Relaxed structures from a DFT study of CH2CNH adsorbed on Hf/N-terminated HfN(100)

They can include metastable forms and reference structures, such as a clean host or a free molecule. Learned potentials proposed many of the starting structures, and made any amorphous part.

A slab (C2H3Hf40N41), relaxed in rev-vdW-DF2 with the first 40 atoms held:
86
Lattice="10.1277 0 0 0 10.1277 0 0 0 25" pbc="T T F"
N 0.01 0 6
Hf 5.074 0 6
N 3.048 1.013 6
Hf 8.112 1.013 6
Hf 1.023 2.026 6
N 6.087 2.026 6
Hf 4.061 3.038 6
N 9.125 3.038 6
N 2.035 4.051 6
Hf 7.099 4.051 6
Hf 0.01 5.064 6
N 5.074 5.064 6
Hf 3.048 6.077 6
N 8.112 6.077 6
N 1.023 7.089 6
Hf 6.087 7.089 6
N 4.061 8.102 6
Hf 9.125 8.102 6
Hf 2.035 9.115 6
N 7.099 9.115 6
Hf 0.01 0 8.265
N 5.074 0 8.265
Hf 3.048 1.013 8.265
N 8.112 1.013 8.265
N 1.023 2.026 8.265
Hf 6.087 2.026 8.265
N 4.061 3.038 8.265
Hf 9.125 3.038 8.265
Hf 2.035 4.051 8.265
N 7.099 4.051 8.265
N 0.01 5.064 8.265
Hf 5.074 5.064 8.265
N 3.048 6.077 8.265
Hf 8.112 6.077 8.265
Hf 1.023 7.089 8.265
N 6.087 7.089 8.265
Hf 4.061 8.102 8.265
N 9.125 8.102 8.265
N 2.035 9.115 8.265
Hf 7.099 9.115 8.265
N 0.01 0.001 10.546
Hf 8.095 0.989 10.529
Hf 1.031 2.034 10.521
Hf 4.064 3.032 10.536
Hf 7.103 4.057 10.524
Hf 0.006 5.089 10.528
Hf 3.03 6.085 10.532
Hf 6.106 7.099 10.529
Hf 9.118 8.084 10.491
Hf 2.034 9.099 10.532
Hf 5.087 10.118 10.535
N 3.052 1.005 10.557
N 6.088 2.02 10.561
N 9.126 3.038 10.565
N 2.032 4.061 10.559
N 5.072 5.072 10.569
N 8.111 6.078 10.57
N 1.02 7.093 10.602
N 4.066 8.095 10.575
N 7.103 9.109 10.604
N 9.18 8.167 12.581
Hf 0.028 0.025 12.687
Hf 3.048 1.016 12.707
Hf 6.087 2.02 12.718
Hf 9.124 3.034 12.709
Hf 2.041 4.048 12.712
Hf 5.072 5.052 12.714
Hf 4.051 8.097 12.723
N 0.007 5.051 12.812
Hf 8.092 6.046 12.845
N 6.063 7.08 12.803
N 8.122 1.002 12.852
N 1.028 2.033 12.851
N 4.062 3.034 12.863
N 7.093 4.037 12.861
N 3.028 6.08 12.855
Hf 0.958 7.104 12.915
N 2.029 9.119 12.857
Hf 7.131 9.071 12.948
N 5.09 10.108 12.859
C 8.613 7.263 14.775
N 7.876 8.39 14.951
C 9.971 7.146 15.223
H 0.174 6.13 15.485
H 8.306 9.052 15.624
H 0.22 7.914 15.928

A slab (C2H3Hf40N41), relaxed in rev-vdW-DF2 with the first 40 atoms held:
86
Lattice="10.1277 0 0 0 10.1277 0 0 0 25" pbc="T T F"
N 0.01 0 6
Hf 5.074 0 6
N 3.048 1.013 6
Hf 8.112 1.013 6
Hf 1.023 2.026 6
N 6.087 2.026 6
Hf 4.061 3.038 6
N 9.125 3.038 6
N 2.035 4.051 6
Hf 7.099 4.051 6
Hf 0.01 5.064 6
N 5.074 5.064 6
Hf 3.048 6.077 6
N 8.112 6.077 6
N 1.023 7.089 6
Hf 6.087 7.089 6
N 4.061 8.102 6
Hf 9.125 8.102 6
Hf 2.035 9.115 6
N 7.099 9.115 6
Hf 0.01 0 8.265
N 5.074 0 8.265
Hf 3.048 1.013 8.265
N 8.112 1.013 8.265
N 1.023 2.026 8.265
Hf 6.087 2.026 8.265
N 4.061 3.038 8.265
Hf 9.125 3.038 8.265
Hf 2.035 4.051 8.265
N 7.099 4.051 8.265
N 0.01 5.064 8.265
Hf 5.074 5.064 8.265
N 3.048 6.077 8.265
Hf 8.112 6.077 8.265
Hf 1.023 7.089 8.265
N 6.087 7.089 8.265
Hf 4.061 8.102 8.265
N 9.125 8.102 8.265
N 2.035 9.115 8.265
Hf 7.099 9.115 8.265
Hf 5.108 0.009 10.513
Hf 8.08 1 10.513
Hf 1.022 2.029 10.524
Hf 4.082 3.028 10.529
Hf 7.085 4.03 10.527
Hf 0.011 5.071 10.53
Hf 3.049 6.068 10.53
Hf 6.099 7.106 10.526
Hf 9.108 8.111 10.529
Hf 2.036 9.108 10.524
N 0.002 0.004 10.565
N 3.057 1.006 10.562
N 6.088 2.022 10.597
N 9.12 3.032 10.561
N 2.042 4.046 10.553
N 5.078 5.067 10.567
N 8.109 6.071 10.57
N 1.019 7.093 10.551
N 4.067 8.108 10.566
N 7.098 9.118 10.592
Hf 3.038 1.009 12.703
N 8.158 1.026 12.712
Hf 9.139 3.042 12.704
Hf 2.031 4.052 12.707
Hf 5.068 5.065 12.715
Hf 8.12 6.076 12.717
Hf 1.028 7.085 12.707
Hf 4.053 8.094 12.711
Hf 0.019 10.125 12.709
N 5.028 10.113 12.71
N 4.066 3.03 12.845
N 7.104 4.045 12.841
N 6.085 7.091 12.846
N 9.123 8.107 12.85
N 1.021 2.025 12.851
N 0.008 5.066 12.86
N 3.052 6.071 12.86
N 2.039 9.114 12.851
Hf 7.096 9.127 12.934
Hf 6.093 2.01 12.997
N 6.328 1.299 14.962
C 6.765 10.096 15.01
H 6.174 1.725 15.886
H 7.304 8.4 16.21
C 6.96 9.438 16.188
H 6.787 9.91 17.168

A slab (C2H3Hf40N41), relaxed in rev-vdW-DF2 with the first 40 atoms held:
86
Lattice="10.1277 0 0 0 10.1277 0 0 0 25" pbc="T T F"
N 0.01 0 6
Hf 5.074 0 6
N 3.048 1.013 6
Hf 8.112 1.013 6
Hf 1.023 2.026 6
N 6.087 2.026 6
Hf 4.061 3.038 6
N 9.125 3.038 6
N 2.035 4.051 6
Hf 7.099 4.051 6
Hf 0.01 5.064 6
N 5.074 5.064 6
Hf 3.048 6.077 6
N 8.112 6.077 6
N 1.023 7.089 6
Hf 6.087 7.089 6
N 4.061 8.102 6
Hf 9.125 8.102 6
Hf 2.035 9.115 6
N 7.099 9.115 6
Hf 0.01 0 8.265
N 5.074 0 8.265
Hf 3.048 1.013 8.265
N 8.112 1.013 8.265
N 1.023 2.026 8.265
Hf 6.087 2.026 8.265
N 4.061 3.038 8.265
Hf 9.125 3.038 8.265
Hf 2.035 4.051 8.265
N 7.099 4.051 8.265
N 0.01 5.064 8.265
Hf 5.074 5.064 8.265
N 3.048 6.077 8.265
Hf 8.112 6.077 8.265
Hf 1.023 7.089 8.265
N 6.087 7.089 8.265
Hf 4.061 8.102 8.265
N 9.125 8.102 8.265
N 2.035 9.115 8.265
Hf 7.099 9.115 8.265
Hf 5.075 0.007 10.53
Hf 8.113 1.004 10.53
Hf 1.035 2.042 10.526
Hf 4.044 3.047 10.529
Hf 7.1 4.045 10.524
Hf 0.044 5.073 10.513
Hf 3.016 6.065 10.513
Hf 6.086 7.093 10.524
Hf 9.146 8.092 10.529
Hf 2.021 9.094 10.527
N 0.014 0.003 10.568
N 3.045 1.007 10.57
N 6.082 2.029 10.551
N 9.131 3.044 10.566
N 2.035 4.055 10.592
N 5.066 5.068 10.565
N 8.12 6.07 10.561
N 1.024 7.086 10.598
N 4.056 8.096 10.561
N 7.106 9.11 10.553
Hf 0.004 0.001 12.715
Hf 3.056 1.012 12.717
Hf 6.092 2.022 12.707
Hf 9.117 3.031 12.711
N 10.091 5.049 12.711
Hf 5.083 5.061 12.709
N 3.094 6.09 12.711
Hf 8.102 6.073 12.703
Hf 4.075 8.106 12.704
Hf 7.095 9.116 12.707
N 1.021 2.027 12.846
N 4.059 3.043 12.849
N 9.13 8.094 12.845
N 2.04 9.109 12.841
N 5.072 0.002 12.86
N 8.116 1.007 12.86
N 7.103 4.05 12.851
Hf 2.032 4.063 12.934
N 6.084 7.089 12.851
Hf 1.028 7.073 12.997
C 1.703 5.032 15.01
N 1.264 6.362 14.962
H 1.111 6.788 15.886
H 2.246 3.336 16.204
C 1.902 4.372 16.186
H 1.731 4.843 17.167

A slab (C2H3Hf40N41), relaxed in rev-vdW-DF2 with the first 40 atoms held:
86
Lattice="10.1277 0 0 0 10.1277 0 0 0 25" pbc="T T F"
N 0.01 0 6
Hf 5.074 0 6
N 3.048 1.013 6
Hf 8.112 1.013 6
Hf 1.023 2.026 6
N 6.087 2.026 6
Hf 4.061 3.038 6
N 9.125 3.038 6
N 2.035 4.051 6
Hf 7.099 4.051 6
Hf 0.01 5.064 6
N 5.074 5.064 6
Hf 3.048 6.077 6
N 8.112 6.077 6
N 1.023 7.089 6
Hf 6.087 7.089 6
N 4.061 8.102 6
Hf 9.125 8.102 6
Hf 2.035 9.115 6
N 7.099 9.115 6
Hf 0.01 0 8.265
N 5.074 0 8.265
Hf 3.048 1.013 8.265
N 8.112 1.013 8.265
N 1.023 2.026 8.265
Hf 6.087 2.026 8.265
N 4.061 3.038 8.265
Hf 9.125 3.038 8.265
Hf 2.035 4.051 8.265
N 7.099 4.051 8.265
N 0.01 5.064 8.265
Hf 5.074 5.064 8.265
N 3.048 6.077 8.265
Hf 8.112 6.077 8.265
Hf 1.023 7.089 8.265
N 6.087 7.089 8.265
Hf 4.061 8.102 8.265
N 9.125 8.102 8.265
N 2.035 9.115 8.265
Hf 7.099 9.115 8.265
Hf 5.073 0.009 10.53
Hf 8.111 1.006 10.53
Hf 1.038 2.046 10.527
Hf 4.04 3.048 10.529
Hf 7.1 4.047 10.524
Hf 0.042 5.076 10.513
Hf 3.014 6.067 10.514
Hf 6.086 7.096 10.524
Hf 9.142 8.094 10.529
Hf 2.023 9.099 10.527
N 0.013 0.006 10.57
N 3.044 1.01 10.567
N 6.08 2.031 10.553
N 9.13 3.045 10.561
N 2.034 4.055 10.597
N 5.066 5.07 10.562
N 8.12 6.073 10.565
N 1.024 7.086 10.592
N 4.055 8.096 10.566
N 7.103 9.112 10.551
Hf 0.002 0.001 12.717
Hf 3.054 1.012 12.715
Hf 6.091 2.024 12.707
Hf 9.111 3.035 12.704
Hf 5.084 5.067 12.703
N 10.092 5.051 12.71
N 3.094 6.091 12.712
Hf 8.103 6.08 12.71
Hf 4.069 8.11 12.71
Hf 7.094 9.119 12.707
N 1.018 2.032 12.841
N 4.056 3.047 12.845
N 9.127 8.098 12.849
N 2.037 9.113 12.847
N 5.07 0.006 12.861
N 8.114 1.011 12.859
N 7.102 4.052 12.851
Hf 1.026 7.078 12.934
N 6.083 7.091 12.851
Hf 2.03 4.067 12.997
N 1.79 4.776 14.961
C 1.345 6.105 15.01
H 1.931 4.346 15.886
C 1.122 6.753 16.188
H 0.773 7.789 16.21
H 1.279 6.276 17.168

A slab (C2H3Hf40N41), relaxed in rev-vdW-DF2 with the first 40 atoms held:
86
Lattice="10.1277 0 0 0 10.1277 0 0 0 25" pbc="T T F"
N 0.01 0 6
Hf 5.074 0 6
N 3.048 1.013 6
Hf 8.112 1.013 6
Hf 1.023 2.026 6
N 6.087 2.026 6
Hf 4.061 3.038 6
N 9.125 3.038 6
N 2.035 4.051 6
Hf 7.099 4.051 6
Hf 0.01 5.064 6
N 5.074 5.064 6
Hf 3.048 6.077 6
N 8.112 6.077 6
N 1.023 7.089 6
Hf 6.087 7.089 6
N 4.061 8.102 6
Hf 9.125 8.102 6
Hf 2.035 9.115 6
N 7.099 9.115 6
Hf 0.01 0 8.265
N 5.074 0 8.265
Hf 3.048 1.013 8.265
N 8.112 1.013 8.265
N 1.023 2.026 8.265
Hf 6.087 2.026 8.265
N 4.061 3.038 8.265
Hf 9.125 3.038 8.265
Hf 2.035 4.051 8.265
N 7.099 4.051 8.265
N 0.01 5.064 8.265
Hf 5.074 5.064 8.265
N 3.048 6.077 8.265
Hf 8.112 6.077 8.265
Hf 1.023 7.089 8.265
N 6.087 7.089 8.265
Hf 4.061 8.102 8.265
N 9.125 8.102 8.265
N 2.035 9.115 8.265
Hf 7.099 9.115 8.265
Hf 5.083 0.014 10.532
Hf 8.091 1.044 10.526
Hf 1.002 2.032 10.523
Hf 4.081 3.041 10.523
Hf 7.083 4.03 10.484
Hf 0.002 5.05 10.525
Hf 3.064 6.063 10.54
N 8.112 6.082 10.549
N 1.023 7.073 10.543
Hf 6.071 7.071 10.529
Hf 9.132 8.113 10.52
Hf 2.042 9.098 10.527
N 0.003 0.012 10.558
N 3.04 1.012 10.575
N 6.078 2.02 10.609
N 9.12 3.042 10.601
N 2.036 4.046 10.577
N 5.077 5.059 10.622
N 4.065 8.102 10.563
N 7.103 9.113 10.57
N 7.165 4.139 12.591
Hf 3.032 0.989 12.714
Hf 2.006 4.053 12.718
Hf 8.143 6.11 12.692
Hf 1.023 7.099 12.697
Hf 4.051 8.08 12.718
Hf 7.097 9.12 12.716
Hf 0.018 10.106 12.703
N 5.074 0.009 12.848
N 8.131 0.967 12.759
N 0.996 2.027 12.836
N 3.96 3.007 12.754
N 0.002 5.07 12.84
N 6.087 7.078 12.846
Hf 9.04 3.042 12.86
Hf 5.143 4.992 12.911
N 3.07 6.049 12.861
N 9.12 8.112 12.856
N 2.042 9.107 12.869
Hf 6.076 2.082 12.952
C 7.073 2.946 14.74
N 5.923 3.8 14.696
C 8.233 3.12 15.442
H 8.937 2.28 15.528
H 5.339 3.612 15.522
H 8.396 3.954 16.138
